Relaxed structures: P213 RhSi(111) on P63mc ZnO(0001)A

1 cell of RhSi(111) on 4 of ZnO(0001)A, with [01-1] along [11-20]; the film is strained by −2.3% and −2.3% in the plane and +2.3% along its normal. The learned potential PET-MAD placed the film on the substrate, for up to three pairs of terminations. DFT then relaxed up to 6 Å on each side of the interface, with the rest of the substrate held and the rest of the film rigid, and the same atoms of each slab alone.

The interface (36 O, 20 Rh, 20 Si and 36 Zn atoms), relaxed in r2SCAN+rVV10:
112
Lattice="6.4641 0 0 -3.232 5.5981 0 0 0 50.4" pbc="T T F"
Zn -1.612 2.805 6.787
O 4.848 1.049 7.62
O -0.094 3.686 7.621
O 3.323 3.683 7.623
O 1.618 0.936 7.703
Zn 1.617 4.669 8.024
Zn 0.112 1.801 8.396
Zn 3.119 1.805 8.394
Zn -1.618 4.797 8.399
O 1.617 4.664 10.099
O -0.005 1.868 10.34
O 3.227 1.868 10.341
O -1.617 4.663 10.342
Zn 1.614 0.933 10.933
Zn 4.846 0.889 10.889
Zn 0.038 3.752 10.891
Zn 3.193 3.752 10.891
O 1.616 0.933 12.875
O 4.848 0.933 12.875
O 0 3.732 12.875
O 3.232 3.732 12.875
Zn 0 1.866 13.501
Zn 3.232 1.866 13.501
Zn -1.616 4.665 13.501
Zn 1.616 4.665 13.501
O 0 1.866 15.476
O 3.232 1.866 15.476
O -1.616 4.665 15.476
O 1.616 4.665 15.476
Zn 1.616 0.933 16.102
Zn 4.848 0.933 16.102
Zn 0 3.732 16.102
Zn 3.232 3.732 16.102
O 1.616 0.933 18.077
O 4.848 0.933 18.077
O 0 3.732 18.077
O 3.232 3.732 18.077
Zn 0 1.866 18.703
Zn 3.232 1.866 18.703
Zn -1.616 4.665 18.703
Zn 1.616 4.665 18.703
O 0 1.866 20.678
O 3.232 1.866 20.678
O -1.616 4.665 20.678
O 1.616 4.665 20.678
Zn 1.616 0.933 21.304
Zn 4.848 0.933 21.304
Zn 0 3.732 21.304
Zn 3.232 3.732 21.304
O 1.616 0.933 23.279
O 4.848 0.933 23.279
O 0 3.732 23.279
O 3.232 3.732 23.279
Zn 0 1.866 23.904
Zn 3.232 1.866 23.904
Zn -1.616 4.665 23.904
Zn 1.616 4.665 23.904
O 1.596 4.678 25.823
O 3.212 1.838 25.907
O 0.006 1.875 25.915
O -1.601 4.691 25.898
Zn 3.225 3.74 26.353
Zn 4.853 0.923 26.467
Zn 0.01 3.748 26.491
Zn 1.595 0.934 26.643
O 2.983 3.866 28.287
O 4.858 0.648 28.444
O 0.253 3.922 28.464
O 1.552 0.924 28.638
Si 1.672 4.646 29.031
Zn 3.284 1.967 29.219
Zn -0.055 1.913 29.446
Zn -1.652 4.648 29.377
Rh 4.678 2.859 31.226
Rh 2.203 4.421 31.286
Rh 2.075 1.55 31.38
Si 4.066 0.522 31.974
Si 0.362 3.234 31.989
Si -1.925 5.033 32.097
Rh -0.256 1.068 32.885
Si 3 2.923 33.105
Rh 2.328 0.659 34.025
Rh -1.191 3.476 33.963
Rh 1.38 4.626 33.996
Si 4.602 1.31 34.828
Si 0.792 2.338 34.835
Si -2.89 5.135 34.84
Rh 2.996 2.924 35.681
Si -0.236 4.785 35.86
Rh 1.378 0.853 36.738
Rh -0.871 2.564 36.736
Rh 2.004 5.36 36.739
Si 3.591 1.416 37.609
Si 1.382 3.162 37.604
Si 4 4.2 37.605
Rh -0.241 4.792 38.425
Si -0.243 1.06 38.599
Rh 2.033 1.63 39.481
Rh 4.59 2.744 39.479
Rh 2.347 4.401 39.479
Si 3.992 0.463 40.371
Si 0.353 3.293 40.371
Si -1.839 5.027 40.371
Rh -0.241 1.06 41.033
Si 2.986 2.927 41.353
Rh 2.255 0.653 42.235
Rh -1.142 3.43 42.23
Rh 1.386 4.702 42.232
Si 4.535 1.299 43.086
Si 0.802 2.405 43.081
Si -2.835 5.084 43.088
Rh 2.988 2.928 43.69

The strained slab of P213 RhSi(111) alone (20 Rh and 20 Si atoms), relaxed in r2SCAN+rVV10:
40
Lattice="6.4641 0 0 -3.232 5.5981 0 0 0 28" pbc="T T F"
Si 2.982 2.941 6.884
Rh 2.123 1.587 8.618
Rh 4.575 2.874 8.618
Rh 2.234 4.353 8.617
Si 4.044 0.502 9.366
Si 0.335 3.234 9.368
Si -1.91 5.079 9.367
Rh -0.254 1.071 10.179
Si 2.977 2.939 10.445
Rh 2.33 0.686 11.324
Rh -1.214 3.505 11.326
Rh 1.349 4.626 11.327
Si 4.6 1.323 12.149
Si 0.766 2.341 12.149
Si -2.899 5.152 12.15
Rh 2.977 2.939 12.99
Si -0.255 4.805 13.19
Rh 1.362 0.865 14.058
Rh -0.886 2.576 14.056
Rh 1.988 5.372 14.058
Si 3.576 1.428 14.928
Si 1.367 3.174 14.924
Si 3.985 4.212 14.925
Rh -0.256 4.804 15.745
Si -0.258 1.072 15.919
Rh 2.018 1.642 16.801
Rh 4.574 2.757 16.799
Rh 2.332 4.413 16.799
Si 3.977 0.475 17.69
Si 0.338 3.306 17.691
Si -1.854 5.04 17.691
Rh -0.256 1.073 18.353
Si 2.97 2.939 18.673
Rh -1.157 3.443 19.55
Rh 2.24 0.666 19.555
Rh 1.371 4.714 19.551
Si 4.52 1.311 20.406
Si 0.787 2.417 20.401
Si -2.85 5.097 20.408
Rh 2.973 2.94 21.01

The interface (36 O, 20 Rh, 20 Si and 36 Zn atoms), relaxed in r2SCAN+rVV10:
112
Lattice="6.4641 0 0 -3.232 5.5981 0 0 0 50.4" pbc="T T F"
Zn -1.612 2.805 7.077
O 4.848 1.049 7.91
O -0.094 3.686 7.911
O 3.323 3.683 7.913
O 1.618 0.936 7.993
Zn 1.617 4.669 8.314
Zn 0.112 1.801 8.685
Zn 3.119 1.805 8.684
Zn -1.618 4.797 8.689
O 1.617 4.664 10.389
O -0.005 1.868 10.63
O 3.227 1.868 10.631
O -1.617 4.663 10.632
Zn 1.614 0.933 11.223
Zn 4.846 0.889 11.179
Zn 0.038 3.752 11.181
Zn 3.193 3.752 11.181
O 1.616 0.933 13.165
O 4.848 0.933 13.165
O 0 3.732 13.165
O 3.232 3.732 13.165
Zn 0 1.866 13.791
Zn 3.232 1.866 13.791
Zn -1.616 4.665 13.791
Zn 1.616 4.665 13.791
O 0 1.866 15.766
O 3.232 1.866 15.766
O -1.616 4.665 15.766
O 1.616 4.665 15.766
Zn 1.616 0.933 16.392
Zn 4.848 0.933 16.392
Zn 0 3.732 16.392
Zn 3.232 3.732 16.392
O 1.616 0.933 18.367
O 4.848 0.933 18.367
O 0 3.732 18.367
O 3.232 3.732 18.367
Zn 0 1.866 18.993
Zn 3.232 1.866 18.993
Zn -1.616 4.665 18.993
Zn 1.616 4.665 18.993
O 0 1.866 20.968
O 3.232 1.866 20.968
O -1.616 4.665 20.968
O 1.616 4.665 20.968
Zn 1.616 0.933 21.594
Zn 4.848 0.933 21.594
Zn 0 3.732 21.594
Zn 3.232 3.732 21.594
O 1.616 0.933 23.569
O 4.848 0.933 23.569
O 0 3.732 23.569
O 3.232 3.732 23.569
Zn 0 1.866 24.195
Zn 3.232 1.866 24.195
Zn -1.616 4.665 24.195
Zn 1.616 4.665 24.195
O -0.029 1.861 26.181
O 3.262 1.886 26.151
O -1.638 4.621 26.156
O 1.629 4.642 26.172
Zn 1.641 0.918 26.638
Zn 0.002 3.745 26.725
Zn 4.813 0.889 26.837
Zn 3.218 3.72 26.918
O 1.673 0.91 28.567
O 4.811 0.951 28.79
O -0.07 3.73 28.758
O 3.275 3.672 28.862
Zn 0.037 1.715 29.169
Zn 3.165 1.806 29.528
Zn -1.828 4.82 29.528
Si 0.564 3.94 30.261
Rh 2.232 5.465 30.684
Rh 2.849 0.11 31.638
Rh 0.695 2.07 31.707
Rh 3.298 3.011 31.854
Si 4.938 1.425 32.408
Si -2.559 5.236 32.462
Si 1.351 4.256 32.626
Rh -0.886 3.619 33.408
Si 2.326 1.744 33.568
Rh 3.939 0.108 34.411
Rh 0.052 1.198 34.392
Rh 2.966 4.037 34.492
Si 4.543 2.367 35.301
Si 0.694 3.384 35.306
Si -1.491 5.157 35.291
Rh 2.323 1.771 36.134
Si 2.325 5.503 36.314
Rh -0.278 2.132 37.197
Rh 3.938 3.843 37.197
Rh 0.08 4.935 37.194
Si 1.317 0.497 38.067
Si 3.933 1.534 38.064
Si 1.724 3.282 38.063
Rh 2.325 5.503 38.86
Si -0.908 3.638 39.05
Rh 2.972 0.291 39.945
Rh 0.717 1.951 39.947
Rh 3.281 3.072 39.946
Si 4.962 1.412 40.799
Si 1.32 4.235 40.802
Si -2.536 5.266 40.799
Rh -0.905 3.637 41.508
Si 2.324 1.776 41.904
Rh 3.873 0.09 42.695
Rh 0.091 1.277 42.699
Rh 3.016 3.958 42.698
Si 4.468 2.257 43.394
Si 0.838 3.388 43.389
Si -1.558 5.28 43.394

The strained slab of P213 RhSi(111) alone (20 Rh and 20 Si atoms), relaxed in r2SCAN+rVV10:
40
Lattice="6.4641 0 0 -3.232 5.5981 0 0 0 26.88" pbc="T T F"
Si 1.775 3.288 6.768
Rh 2.412 5.471 7.415
Rh 0.717 2.034 8.382
Rh 2.949 0.253 8.492
Rh 3.311 3.034 8.493
Si 4.964 1.429 9.133
Si 1.299 4.267 9.179
Si -2.477 5.241 9.153
Rh -0.888 3.604 10.071
Si 2.303 1.725 10.223
Rh 3.954 0.056 11.131
Rh 0.055 1.165 11.089
Rh 2.959 3.995 11.126
Si 4.536 2.338 11.961
Si 0.694 3.348 11.972
Si -1.501 5.12 11.964
Rh 2.32 1.737 12.797
Si 2.321 5.473 12.984
Rh -0.281 2.102 13.867
Rh 3.934 3.813 13.867
Rh 0.076 4.905 13.864
Si 1.313 0.467 14.737
Si 3.929 1.504 14.733
Si 1.72 3.252 14.733
Rh 2.321 5.473 15.529
Si -0.912 3.608 15.719
Rh 2.968 0.261 16.615
Rh 0.713 1.921 16.617
Rh 3.278 3.042 16.616
Si 4.958 1.382 17.469
Si 1.316 4.205 17.472
Si -2.54 5.236 17.469
Rh -0.909 3.607 18.178
Si 2.32 1.746 18.574
Rh 3.869 0.06 19.365
Rh 0.087 1.247 19.368
Rh 3.012 3.928 19.368
Si 4.464 2.227 20.064
Si 0.834 3.358 20.059
Si -1.562 5.25 20.064

The interface (36 O, 20 Rh, 20 Si and 36 Zn atoms), relaxed in r2SCAN+rVV10:
112
Lattice="6.4641 0 0 -3.232 5.5981 0 0 0 50.4" pbc="T T F"
O 1.612 0.902 7.081
O -0.032 3.749 7.087
O 3.259 3.75 7.085
Zn -1.618 4.667 7.591
Zn 0.236 2.005 7.663
Zn 2.99 2.005 7.66
Zn 1.613 4.393 7.653
O -0.012 1.861 9.603
O 3.242 1.861 9.599
O -1.617 4.666 9.64
O 1.615 4.678 9.596
Zn 1.615 0.912 10.239
Zn 4.846 0.931 10.242
Zn -0.019 3.743 10.238
Zn 3.249 3.742 10.237
O 1.616 0.933 12.208
O 4.848 0.933 12.208
O 0 3.732 12.208
O 3.232 3.732 12.208
Zn 0 1.866 12.834
Zn 3.232 1.866 12.834
Zn -1.616 4.665 12.834
Zn 1.616 4.665 12.834
O 0 1.866 14.809
O 3.232 1.866 14.809
O -1.616 4.665 14.809
O 1.616 4.665 14.809
Zn 1.616 0.933 15.435
Zn 4.848 0.933 15.435
Zn 0 3.732 15.435
Zn 3.232 3.732 15.435
O 1.616 0.933 17.41
O 4.848 0.933 17.41
O 0 3.732 17.41
O 3.232 3.732 17.41
Zn 0 1.866 18.036
Zn 3.232 1.866 18.036
Zn -1.616 4.665 18.036
Zn 1.616 4.665 18.036
O 0 1.866 20.011
O 3.232 1.866 20.011
O -1.616 4.665 20.011
O 1.616 4.665 20.011
Zn 1.616 0.933 20.637
Zn 4.848 0.933 20.637
Zn 0 3.732 20.637
Zn 3.232 3.732 20.637
O 1.616 0.933 22.612
O 4.848 0.933 22.612
O 0 3.732 22.612
O 3.232 3.732 22.612
Zn 0 1.866 23.237
Zn 3.232 1.866 23.237
Zn -1.616 4.665 23.237
Zn 1.616 4.665 23.237
O -0.013 1.862 25.178
O 3.232 1.886 25.237
O -1.647 4.634 25.236
O 1.652 4.638 25.225
Zn 1.598 0.93 25.759
Zn 4.855 0.918 25.797
Zn 0.009 3.72 25.783
Zn 3.227 3.719 25.939
O 1.542 0.947 27.71
O 4.877 0.913 27.745
O 0.017 3.686 27.729
O 3.234 3.704 28.105
Zn 3.216 1.589 28.503
Zn -0.025 1.856 28.459
Zn -1.45 4.787 28.469
Zn 1.353 4.765 28.647
Si 3.3 3.615 29.957
O -0.051 2.18 30.508
Rh -0.982 4.282 30.852
Rh 2.876 1.47 30.964
Rh 1.873 5.194 31.029
Si 1.181 2.986 31.627
Si 5.048 1.997 31.705
Si 0.841 0.095 31.898
Rh 3.416 3.575 32.776
Si 0.197 5.47 32.805
Rh 1.769 1.502 33.634
Rh -0.399 3.242 33.566
Rh 5.65 0.463 33.676
Si 1.792 3.84 34.544
Si 4.02 2.079 34.559
Si -2.033 4.855 34.553
Rh 0.172 5.455 35.362
Si 0.175 1.746 35.535
Rh 2.422 2.297 36.43
Rh -1.436 3.389 36.43
Rh 2.779 5.099 36.428
Si 1.801 0.099 37.296
Si 4.419 1.138 37.297
Si 0.777 3.952 37.3
Rh 0.177 1.729 38.117
Si 3.407 3.595 38.291
Rh 2.765 1.339 39.171
Rh -0.781 4.166 39.173
Rh 1.776 5.28 39.171
Si 0.771 0.231 40.063
Si 5.043 1.965 40.063
Si 1.178 2.998 40.062
Rh 3.409 3.596 40.725
Si 0.172 5.463 41.045
Rh 5.74 0.368 41.922
Rh 1.804 1.64 41.923
Rh -0.559 3.189 41.927
Si 4.047 2.022 42.78
Si 1.721 3.835 42.778
Si -2.012 4.94 42.773
Rh 0.174 5.463 43.382
